Relaxed structures from a DFT study of these cases:
- an O vacancy with added H near the interface of amorphous Al2O3 on amorphous InGaZnO4
- an O vacancy near the interface of amorphous Al2O3 on amorphous InGaZnO4

They can include metastable forms and reference structures, such as a clean host or a free molecule. Learned potentials proposed many of the starting structures, and made any amorphous part.

A periodic cell (Al52Ga20HIn20O157Zn20, charge +1), relaxed in r2SCAN:
270
Lattice="11 0 0 0 11 0 0 0 25.6374" pbc="T T T"
Ga 8.303 3.682 0.101
O 0.621 10.097 0.114
O 7.471 9.548 0.201
H 8.661 6.133 0.288
In 2.549 3.957 0.425
O 5.762 7.168 0.558
Zn 3.536 0.606 0.71
Zn 6.902 0.235 0.791
O 9.015 5.421 0.852
In 3.677 7.576 1.031
O 1.467 7.813 1.019
In 9.358 8.976 0.967
O 5.782 3.236 1.135
Ga 5.681 5.286 1.054
O 3.826 5.435 1.238
In 0.111 6.255 1.392
O 8.995 2.891 1.597
Zn 10.917 2.972 1.586
O 3.366 9.841 1.561
O 0.294 1.055 1.674
O 3.042 2.279 1.657
Zn 1.463 9.746 1.848
O 0.859 4.482 2.279
O 5.747 0.336 2.386
O 8.722 10.588 2.418
Ga 5.779 2.174 2.575
O 9.62 7.363 2.708
O 6.412 5.563 2.841
Ga 10.301 0.304 3.012
O 4.347 7.736 3.058
Zn 8.396 5.879 3.154
Ga 2.827 2.083 3.45
Zn 8.831 2.899 3.517
O 0.364 9.748 3.473
In 4.269 9.923 3.477
O 1.096 6.778 3.614
O 7.147 2.101 3.806
O 4.584 2.726 3.902
Zn 5.014 4.733 4.004
Ga 1.354 4.916 4.016
Ga 10.74 8.002 4.028
O 2.858 0.382 4.082
In 7.373 10.935 4.134
Zn 2.912 7.158 4.236
O 9.34 4.55 4.308
In 6.018 7.372 4.347
O 10.082 1.473 4.429
O 1.665 3.048 4.447
O 6 9.431 4.5
O 3.219 5.235 4.565
Zn 1.582 10.234 5.012
O 7.877 6.874 5.092
O 2.943 8.868 5.104
Ga 5.693 2.434 5.514
O 8.763 10.049 5.47
O 6.173 4.237 5.554
Zn 0.091 3.002 5.657
O 10.674 8.145 5.823
O 6.596 0.919 5.943
O 0.85 4.971 5.9
In 8.286 4.949 6.038
O 5.016 6.852 6.143
In 9.742 0.581 6.433
In 2.781 4.059 6.383
O 4.114 2.328 6.59
In 8.668 8.248 6.634
O 0.815 10.784 6.717
Zn 0.283 6.552 6.807
In 3.833 8.327 6.937
O 9.654 2.676 6.964
Zn 2.68 0.961 7.13
O 1.447 2.565 7.191
O 4.114 10.428 7.309
Zn 5.627 5.425 7.386
O 9.404 6.3 7.429
O 1.737 7.711 7.627
In 6.331 10.832 7.66
O 7.384 4.441 7.848
O 7.029 8.833 7.82
Ga 0.793 9.321 7.878
O 3.986 4.52 8.027
O 8.433 0.424 8.113
In 8.067 2.547 8.501
Ga 4.403 2.727 8.545
O 6.058 1.87 8.634
O 10.098 9.049 8.613
In 0.244 3.071 8.831
O 3.296 1.201 9.137
Zn 8.509 5.517 9.061
O 4.165 8.356 9.051
Ga 3.849 10.254 9.215
O 5.907 6.142 9.277
O 1.923 9.796 9.344
O 10.922 1.142 9.566
O 9.419 3.798 9.627
Zn 2.255 7.647 9.598
In 6.274 8.171 9.668
O 5.665 10.407 9.822
O 1.728 3.899 10.002
In 9.345 10.906 9.95
Ga 9.988 7.891 10.125
Zn 1.61 0.525 10.153
O 8.315 7.073 10.236
Ga 4.694 5.288 10.346
O 4.57 3.42 10.369
O 0.502 6.936 10.385
Zn 6.095 1.28 10.551
O 8.053 1.479 10.576
O 3.205 6.424 10.771
Ga 2.911 2.982 11.165
O 9.782 9.368 11.287
In 1.288 5.355 11.59
O 2.19 1.398 11.727
In 9.186 2.832 11.68
O 3.387 9.359 11.846
O 5.441 5.927 12.024
Zn 7.526 6.256 11.957
Ga 4.227 7.509 11.992
O 5.897 8.484 11.955
O 5.233 1.228 12.247
O 10.926 3.772 12.151
O 8.111 4.505 12.379
Zn 5.022 10.33 12.371
O 2.883 4.216 12.501
O 10.161 1.147 12.781
Ga 0.982 1.293 13.095
Ga 9.816 8.89 13.068
O 8.316 7.713 13.196
Ga 2.291 9.126 13.332
Zn 4.373 4.873 13.423
O 0.571 8.241 13.42
O 3.254 7.341 13.524
Ga 5.952 2.035 13.695
O 0.752 5.552 13.724
O 7.809 2.191 13.8
Ga 6.714 8.425 13.751
Al 0.014 3.994 13.896
O 1.513 10.751 13.94
O 5.886 3.837 14.04
Al 7.779 4.057 14.053
O 6.285 10.181 14.051
O 1.021 2.627 14.34
O 9.488 9.911 14.535
Al 0.717 6.964 14.674
In 9.325 1.04 14.771
O 9.498 3.904 14.835
O 7.477 5.569 15.023
O 3.103 9.22 15.121
O 5.742 7.593 15.2
O 4.142 5.677 15.345
Al 3.689 7.501 15.318
O 5.346 1.431 15.378
O 10.241 7.214 15.582
Al 1.931 10.422 15.68
Al 6.227 10.916 15.655
Al 5.847 5.638 15.815
O 2.011 6.773 15.839
O 3.074 3.373 15.858
Al 8.69 6.443 16.013
Al 9.819 8.953 15.991
Al 1.375 2.51 16.111
Al 2.513 5.026 16.117
O 7.872 0.262 16.225
O 2.217 0.99 16.323
O 8.204 8.199 16.32
O 10.523 1.881 16.378
Al 4.608 2.73 16.413
O 0.423 9.668 16.389
O 0.718 4.247 16.45
Al 9.841 3.562 16.689
O 5.762 4.066 16.792
O 5.555 9.739 16.769
Al 6.525 8.188 16.894
O 8.098 2.784 17.208
O 8.938 5.129 17.199
O 4.002 7.672 17.28
O 6.655 6.36 17.355
Al 7.313 4.295 17.621
O 2.692 10.14 17.688
Al 7.947 1.134 17.763
Al 4.189 9.334 17.791
O 4.277 1.888 17.913
O 2.638 5.199 17.898
Al 0.931 9.584 18.101
Al 2.619 1.024 18.166
O 1.511 2.501 18.151
Al 2.696 6.9 18.21
Al 1.125 4.306 18.466
O 1.346 7.942 18.545
O 6.503 0.526 18.612
O 10.273 3.46 18.597
O 10.174 9.07 18.626
O 6.812 8.484 18.668
O 9.351 0.817 18.787
Al 10.91 1.787 18.838
O 0.852 0.169 18.924
O 0.097 5.728 18.859
Al 7.228 6.766 19.101
O 7.508 4.692 19.346
Al 9.48 5.009 19.318
Al 10.672 7.405 19.28
Al 5.109 1.466 19.431
O 8.942 6.795 19.425
O 4.608 9.342 19.556
Al 6.433 9.961 19.702
Al 9.508 10.307 19.697
O 3.374 0.823 19.889
O 3.281 6.886 19.955
O 5.867 6.329 20.194
O 1.859 4.217 20.255
O 5.975 2.772 20.388
O 7.993 10.249 20.497
O 0.449 1.829 20.633
Al 4.929 7.776 20.627
Al 6.152 4.596 20.723
Al 0.999 0.086 20.81
O 2.123 9.665 20.754
O 5.598 0.303 20.872
Al 2.992 5.381 20.923
O 0.253 7.413 20.973
Al 3.813 10.405 20.954
O 9.795 4.741 21.1
Al 2.024 7.901 21.192
O 10.446 10.312 21.152
O 6.282 8.715 21.338
Al 1.327 3.049 21.47
O 4.406 4.532 21.546
Al 6.536 1.651 21.731
Al 0.205 5.799 21.941
O 3.767 8.324 21.89
O 2.029 6.263 22.101
Al 7.549 9.623 22.078
O 8.225 2.218 22.175
O 7.2 4.814 22.23
Al 8.776 3.948 22.312
O 2.726 2.401 22.396
O 1.122 0.137 22.652
O 0.643 4.081 22.686
O 3.919 10.916 22.771
Al 4.139 3.359 22.861
Al 10.558 10.168 22.95
O 7.053 0.14 23.041
O 8.943 9.117 22.955
O 5.597 2.366 23.082
Al 2.53 0.866 23.294
O 10.232 6.086 23.41
O 5.195 6.494 23.477
Al 4.277 7.936 23.512
Al 8.437 1.324 23.742
Al 6.718 5.762 23.669
O 0.195 8.594 23.683
Al 9.562 7.651 23.75
Al 5.379 10.851 23.781
O 9.953 0.505 24.133
O 9.254 3.731 24.059
O 5.517 9.116 24.09
O 7.811 7.105 24.246
Al 10.995 4.267 24.303
O 4.062 3.522 24.617
O 2.997 8.216 24.655
O 2.228 0.943 24.967
Al 5.681 2.656 24.998
Al 1.322 8.623 25.027
O 7.492 1.954 25.118
O 6.7 4.602 25.057
Al 6.654 8.207 25.117
O 5.195 0.829 25.244
O 0.416 2.764 25.294
O 1.02 5.277 25.348
Al 0.469 0.907 25.436

A periodic cell (Al52Ga20HIn20O157Zn20, charge +3), relaxed in r2SCAN:
270
Lattice="11 0 0 0 11 0 0 0 25.6374" pbc="T T T"
H 8.964 6.759 0.085
O 7.623 9.444 0.181
In 2.651 3.988 0.438
O 0.234 9.91 0.371
O 5.86 7.254 0.598
Zn 3.456 0.568 0.707
Zn 6.502 10.77 0.834
Ga 5.772 5.348 1.037
In 3.778 7.635 1.008
O 1.535 7.807 0.995
O 5.8 3.197 1.062
O 3.911 5.485 1.201
In 9.394 9.12 1.203
Zn 10.923 3.075 1.396
In 0.299 6.22 1.403
O 10.926 1.152 1.547
O 9.12 3.962 1.461
O 2.97 2.241 1.616
O 3.371 9.796 1.577
Zn 1.52 9.639 1.91
O 5.512 0.353 2.293
O 0.967 4.441 2.277
Ga 5.907 2.134 2.513
O 9.72 7.382 2.597
O 8.834 10.43 2.705
O 6.505 5.579 2.813
Ga 10.385 0.359 3.102
O 4.452 7.774 3.076
Zn 8.435 5.931 3.252
Ga 2.951 2.091 3.442
Zn 8.956 3.021 3.383
O 7.441 1.927 3.454
O 0.429 9.758 3.494
In 4.342 9.948 3.52
O 1.177 6.763 3.566
O 4.738 2.705 3.866
Zn 5.113 4.76 3.998
Ga 1.422 4.882 4.028
Ga 10.825 7.969 4.009
O 2.888 0.382 4.055
Zn 3.01 7.153 4.246
O 9.402 4.605 4.321
In 7.631 0.012 4.41
O 10.142 1.637 4.35
In 6.112 7.464 4.382
O 1.799 3.04 4.464
O 3.299 5.239 4.543
O 6.162 9.534 4.465
Zn 1.656 10.217 5.03
O 7.985 6.94 5.067
O 3.046 8.869 5.115
O 6.285 4.22 5.504
Ga 5.67 2.479 5.594
Zn 0.135 2.81 5.621
O 10.745 8.111 5.779
O 0.88 4.944 5.876
O 8.937 10.228 5.854
O 6.701 1.059 6.004
In 8.345 4.978 6.053
O 5.117 6.856 6.143
In 2.792 4.062 6.37
O 4.11 2.331 6.583
In 8.79 8.286 6.739
Zn 0.359 6.536 6.796
O 1.004 10.737 6.773
In 3.962 8.346 6.961
Zn 2.741 0.929 7.13
O 9.716 2.611 7.103
In 9.961 0.474 7.158
O 1.478 2.54 7.162
O 4.238 10.447 7.336
O 9.473 6.297 7.416
Zn 5.672 5.475 7.453
O 1.873 7.646 7.602
In 6.431 10.884 7.742
O 7.037 8.837 7.808
O 7.431 4.502 7.862
Ga 0.939 9.233 7.884
O 4.016 4.535 7.994
O 8.38 0.43 8.545
Ga 4.395 2.757 8.55
O 10.209 8.983 8.486
O 6.051 1.929 8.638
In 8.056 2.624 8.601
In 0.248 3.113 8.751
O 3.31 1.226 9.122
Zn 8.551 5.618 9.069
O 4.247 8.371 9.071
Ga 3.918 10.273 9.244
O 10.896 1.044 9.28
O 5.969 6.154 9.343
O 2.009 9.791 9.349
Zn 2.348 7.679 9.612
O 9.507 3.924 9.651
In 6.343 8.217 9.702
O 5.69 10.469 9.906
Zn 1.595 0.559 10.029
O 1.647 3.869 10.053
Ga 10.044 8.034 10.117
O 8.376 7.175 10.243
O 4.554 3.436 10.378
Ga 4.763 5.296 10.414
O 0.565 7.06 10.396
In 9.361 0.298 10.545
Zn 6.051 1.415 10.592
O 7.965 1.869 10.721
O 3.244 6.419 10.771
Ga 2.9 2.978 11.169
O 9.841 9.439 11.365
In 1.369 5.446 11.536
O 2.12 1.396 11.649
In 9.267 3.216 11.698
O 3.405 9.328 11.834
Zn 7.518 6.367 11.982
Ga 4.256 7.512 12.03
O 5.936 8.472 11.973
O 5.427 5.934 12.086
O 5.174 1.247 12.272
Zn 5.039 10.333 12.345
O 10.156 1.268 12.392
O 10.82 4.372 12.406
O 7.969 4.6 12.428
O 2.84 4.218 12.493
Ga 0.934 1.243 13.023
Ga 9.846 8.835 13.144
O 8.319 7.734 13.241
Ga 2.268 9.063 13.288
Zn 4.325 4.862 13.45
O 3.216 7.33 13.527
O 0.557 8.075 13.457
Ga 5.929 2.026 13.719
O 7.798 2.203 13.844
Ga 6.722 8.45 13.807
O 1.376 10.669 13.839
O 6.279 10.208 14.043
O 5.837 3.822 14.066
Al 0.059 4.107 14.132
Al 7.717 4.08 14.095
O 0.833 2.527 14.296
O 1.216 5.399 14.383
O 9.498 9.928 14.573
In 9.23 1.026 14.81
O 9.438 3.961 14.868
Al 0.74 7.001 14.887
O 3.122 9.278 15.039
O 7.396 5.572 15.061
O 5.684 7.603 15.184
O 4.058 5.694 15.314
Al 3.709 7.556 15.321
O 5.284 1.429 15.381
Al 1.882 10.4 15.589
O 10.187 7.202 15.67
Al 6.16 10.918 15.66
O 2.958 3.35 15.777
Al 5.755 5.617 15.83
Al 2.361 5.037 15.919
Al 1.288 2.45 16.097
Al 8.609 6.432 16.06
O 2.041 7.001 16.074
Al 9.749 8.961 16.12
O 7.804 0.235 16.242
O 2.161 0.948 16.257
O 8.103 8.196 16.291
O 0.437 9.604 16.322
O 10.421 1.819 16.369
Al 4.494 2.734 16.386
O 0.559 4.134 16.464
Al 9.75 3.521 16.716
O 5.657 4.057 16.799
O 5.513 9.747 16.772
Al 6.425 8.162 16.907
O 8.003 2.766 17.197
O 8.867 5.101 17.235
O 4.082 7.676 17.28
O 6.602 6.33 17.36
Al 7.219 4.28 17.617
O 2.666 10.119 17.668
Al 7.864 1.12 17.77
O 2.54 5.158 17.753
Al 4.166 9.335 17.804
O 4.2 1.869 17.886
Al 2.616 6.883 18.003
Al 0.924 9.546 18.034
Al 2.565 0.984 18.122
O 1.437 2.432 18.098
Al 1.092 4.258 18.402
O 10.077 9.024 18.424
O 6.431 0.506 18.63
O 10.191 3.401 18.598
O 1.308 7.933 18.582
O 6.74 8.449 18.678
O 9.279 0.777 18.763
Al 10.842 1.741 18.813
O 0.058 5.678 18.841
O 0.777 0.109 18.867
Al 7.172 6.733 19.103
Al 10.622 7.363 19.223
O 7.437 4.66 19.344
Al 9.422 4.972 19.267
Al 5.031 1.443 19.409
O 8.893 6.773 19.386
O 4.562 9.338 19.56
Al 9.454 10.233 19.599
Al 6.377 9.932 19.711
O 3.258 6.838 19.838
O 3.312 0.802 19.87
O 1.887 4.114 20.166
O 5.827 6.291 20.216
O 5.92 2.732 20.373
O 7.962 10.179 20.463
O 0.413 1.772 20.584
Al 4.868 7.74 20.57
Al 0.947 0.03 20.736
Al 6.099 4.553 20.703
O 2.086 9.629 20.718
Al 2.98 5.33 20.815
O 5.541 0.268 20.89
O 0.179 7.4 20.923
Al 3.747 10.378 20.928
Al 1.983 7.838 21.049
O 10.411 10.21 21.044
O 9.728 4.719 21.053
O 6.227 8.672 21.34
Al 1.338 2.97 21.402
O 4.36 4.469 21.547
Al 6.517 1.608 21.673
Al 0.182 5.745 21.822
O 3.714 8.245 21.849
O 1.984 6.205 21.962
Al 7.559 9.515 22.039
O 8.192 2.172 22.156
O 7.124 4.732 22.229
Al 8.733 3.912 22.256
O 2.668 2.305 22.445
O 1.021 0.111 22.574
O 0.637 4.026 22.578
Al 4.103 3.259 22.83
Al 10.526 10.09 22.849
O 3.82 10.833 22.76
O 8.973 9.044 22.915
O 7.066 0.053 23.01
O 5.535 2.198 23.07
Al 2.415 0.749 23.309
O 10.326 6.032 23.34
Al 4.246 7.957 23.478
Al 6.675 5.771 23.604
O 5.135 6.494 23.58
Al 5.345 10.844 23.649
Al 8.378 1.21 23.683
Al 9.633 7.569 23.724
O 0.221 8.626 23.704
O 9.249 3.798 23.996
O 7.774 7.111 24.045
O 9.895 0.412 24.112
O 5.526 9.127 24.083
Al 0.021 4.249 24.19
O 4.07 3.416 24.602
O 3.008 8.297 24.663
O 2.018 0.509 24.991
O 7.484 1.978 25.037
Al 5.624 2.484 24.997
Al 6.696 8.162 25.003
Al 1.328 8.68 25.041
O 0.385 2.672 25.145
O 6.798 4.784 25.116
O 5.151 0.701 25.211
O 1.037 5.173 25.348
Al 0.26 0.834 25.398
Ga 8.218 3.634 25.549
O 9.752 7.318 25.632

A periodic cell (Al52Ga20HIn20O157Zn20, charge +1), relaxed in r2SCAN:
270
Lattice="11 0 0 0 11 0 0 0 25.6374" pbc="T T T"
Ga 8.393 3.867 0.01
O 9.883 5.056 0.018
O 7.563 9.367 0.28
Zn 1.661 9.501 0.264
O 10.915 10.196 0.334
In 2.608 3.856 0.418
O 1.231 7.607 0.406
O 5.77 7.048 0.5
Zn 3.65 0.5 0.748
Zn 6.745 10.927 0.914
In 3.669 7.431 0.981
O 5.795 3.219 1.126
Ga 5.703 5.207 1.063
In 9.411 9.09 1.161
O 3.852 5.328 1.312
In 0.138 6.172 1.289
O 3.311 9.596 1.309
O 3.059 2.159 1.627
Zn 10.663 3.207 1.552
O 10.916 1.335 1.693
O 8.761 3.771 1.88
O 1.028 4.451 2.11
O 5.374 0.283 2.23
Ga 5.657 2.09 2.512
O 9.583 7.276 2.476
O 8.612 10.574 2.493
O 6.427 5.55 2.841
Ga 10.287 0.269 3.019
O 4.31 7.656 3.012
Zn 8.434 5.565 3.088
In 4.095 9.809 3.35
Ga 2.757 2.004 3.419
O 1.073 6.736 3.417
O 0.194 9.688 3.422
O 7.117 1.854 3.589
Zn 8.729 2.785 3.612
O 4.536 2.664 3.888
Ga 1.407 4.872 3.901
Ga 10.7 7.935 3.89
O 2.766 0.303 4.031
Zn 5.017 4.677 3.967
Zn 2.876 7.1 4.203
In 7.354 10.848 4.247
In 6.033 7.335 4.283
O 5.914 9.399 4.348
O 1.591 3.019 4.367
O 10.002 1.415 4.468
O 9.395 4.397 4.452
O 3.224 5.194 4.511
Zn 1.447 10.12 4.89
O 7.897 6.836 5.035
O 2.871 8.802 5.051
Ga 5.577 2.387 5.529
O 6.203 4.132 5.471
Zn 10.956 3.111 5.587
O 8.718 10.037 5.599
O 10.613 8.029 5.683
O 0.868 5.009 5.789
O 6.565 0.932 5.944
In 8.227 4.955 6.061
O 5.026 6.838 6.106
In 2.716 4.037 6.345
In 9.763 0.585 6.492
O 4.022 2.292 6.571
In 8.673 8.201 6.643
O 0.818 10.74 6.672
Zn 0.276 6.545 6.759
In 3.823 8.328 6.879
O 9.611 2.679 7.002
Zn 2.585 0.939 7.087
O 1.357 2.579 7.134
O 4.101 10.417 7.264
Zn 5.572 5.47 7.434
O 9.402 6.273 7.436
O 1.712 7.715 7.592
In 6.327 10.82 7.665
O 7.005 8.804 7.81
O 7.315 4.476 7.862
Ga 0.795 9.328 7.896
O 3.945 4.502 7.957
O 8.395 0.436 8.141
In 8.012 2.567 8.506
Ga 4.342 2.729 8.531
O 6.008 1.882 8.62
O 10.083 9.034 8.572
In 0.197 3.07 8.812
O 4.141 8.352 9.002
O 3.246 1.195 9.086
Zn 8.489 5.52 9.077
Ga 3.824 10.254 9.166
O 5.859 6.145 9.316
O 1.912 9.795 9.349
O 10.914 1.109 9.494
O 9.376 3.799 9.639
Zn 2.257 7.626 9.564
In 6.242 8.178 9.668
O 5.633 10.414 9.793
O 1.69 3.909 9.981
In 9.313 10.937 9.976
Ga 9.971 7.907 10.107
Zn 1.596 0.534 10.153
O 8.296 7.089 10.233
O 0.484 6.944 10.347
O 4.52 3.434 10.352
Ga 4.684 5.295 10.429
Zn 6.052 1.286 10.54
O 8.014 1.502 10.592
O 3.193 6.451 10.787
Ga 2.867 3.014 11.171
O 9.777 9.386 11.272
In 1.245 5.37 11.566
O 2.165 1.421 11.72
In 9.147 2.846 11.713
O 3.378 9.393 11.86
Zn 7.526 6.301 11.982
Ga 4.215 7.545 12.008
O 5.889 8.514 11.957
O 10.93 3.73 12.141
O 5.432 5.955 12.068
O 5.22 1.253 12.25
O 8.124 4.554 12.401
Zn 5 10.359 12.401
O 2.872 4.266 12.491
O 10.152 1.149 12.798
Ga 0.973 1.32 13.108
Ga 9.816 8.942 13.071
O 8.312 7.771 13.199
O 0.571 8.291 13.411
Ga 2.295 9.163 13.358
Zn 4.341 4.907 13.48
O 3.264 7.38 13.544
O 0.648 5.601 13.648
Ga 5.95 2.062 13.694
O 7.81 2.221 13.787
Ga 6.706 8.465 13.765
Al 0.003 4.011 13.884
O 5.884 3.863 14.033
O 1.538 10.799 13.966
Al 7.769 4.093 14.068
O 6.275 10.222 14.063
O 1.029 2.662 14.347
Al 0.702 6.985 14.639
O 9.512 9.955 14.552
In 9.328 1.085 14.803
O 9.498 3.897 14.843
O 7.489 5.607 15.041
O 3.118 9.261 15.14
O 5.769 7.641 15.229
O 5.348 1.473 15.386
O 4.164 5.726 15.379
Al 3.67 7.537 15.353
O 10.244 7.248 15.574
Al 1.96 10.473 15.71
Al 6.222 10.956 15.672
O 2.003 6.783 15.768
O 3.093 3.436 15.875
Al 5.865 5.713 15.851
Al 8.691 6.498 16.039
Al 9.863 8.989 16
Al 1.406 2.572 16.118
O 7.869 0.307 16.238
Al 2.519 5.09 16.164
O 2.232 1.048 16.35
O 10.561 1.921 16.427
Al 4.622 2.776 16.43
O 0.731 4.296 16.441
O 8.238 8.259 16.352
O 0.459 9.708 16.416
Al 9.868 3.605 16.694
O 5.779 4.116 16.802
O 5.566 9.78 16.797
Al 6.56 8.251 16.925
O 8.117 2.806 17.214
O 8.95 5.163 17.203
O 4.006 7.695 17.321
O 6.691 6.419 17.375
Al 7.33 4.311 17.627
O 2.74 10.196 17.707
Al 7.958 1.159 17.791
Al 4.218 9.355 17.843
O 4.307 1.919 17.927
O 2.643 5.255 17.939
Al 1 9.617 18.133
Al 2.64 1.076 18.189
O 1.563 2.595 18.187
Al 2.803 6.922 18.399
Al 1.142 4.376 18.503
O 1.423 7.968 18.544
O 10.287 3.518 18.595
O 6.534 0.546 18.666
O 6.836 8.535 18.699
O 10.253 9.117 18.666
O 9.377 0.852 18.798
Al 10.93 1.847 18.79
O 0.099 5.781 18.814
O 0.896 0.249 18.902
Al 7.259 6.827 19.127
O 7.536 4.701 19.345
Al 9.483 5.087 19.252
Al 10.757 7.451 19.273
O 8.979 6.862 19.401
Al 5.118 1.478 19.453
O 4.635 9.352 19.607
Al 9.562 10.35 19.719
Al 6.461 9.974 19.777
O 3.389 0.867 19.926
O 3.457 6.829 20.057
O 5.96 6.367 20.253
O 5.966 2.777 20.407
O 1.775 4.456 20.446
O 8.055 10.235 20.529
O 0.483 1.958 20.587
Al 6.144 4.603 20.706
Al 4.953 7.788 20.712
Al 1.039 0.231 20.784
O 2.105 9.777 20.789
O 5.596 0.297 20.901
O 0.339 7.376 20.958
Al 3.812 10.414 21.008
O 9.784 4.853 21.068
Al 3.014 5.529 21.145
O 10.518 10.375 21.16
O 6.347 8.745 21.433
Al 1.349 3.099 21.548
O 4.397 4.518 21.599
Al 6.582 1.599 21.726
Al 1.77 8.265 21.722
Al 0.225 5.765 21.839
O 3.772 8.49 21.943
O 8.272 2.15 21.989
Al 8.784 3.864 22.111
Al 7.699 9.631 22.139
O 7.229 4.739 22.186
O 2.063 6.431 22.41
O 2.718 2.452 22.541
O 1.137 0.37 22.59
O 0.578 4.14 22.698
Al 4.214 3.313 22.889
O 3.934 10.981 22.863
O 7.105 0.116 23.037
O 9.164 9.121 23.037
Al 10.753 10.212 22.959
O 5.695 2.35 23.095
O 5.266 6.495 23.198
O 0.928 8.742 23.312
Al 2.517 0.874 23.419
O 10.627 6.393 23.453
Al 4.407 7.935 23.471
Al 6.717 5.715 23.571
Al 8.67 1.659 23.713
O 9.303 3.512 23.801
Al 5.465 10.844 23.754
Al 9.435 7.587 23.854
O 10.046 0.633 24.064
O 7.751 7.085 24.089
Al 1.498 6.988 24.23
O 5.534 9.115 24.202
Al 10.995 4.286 24.377
O 3.145 7.682 24.596
O 4.163 3.435 24.651
Al 5.814 2.608 25.008
O 6.764 4.66 25.038
O 1.441 5.28 24.982
O 2.053 0.541 25.092
O 7.653 2.106 25.141
Al 6.677 8.113 25.129
O 5.329 0.791 25.249
O 0.521 2.797 25.326
Al 0.254 0.953 25.537
H 9.768 7.818 25.456
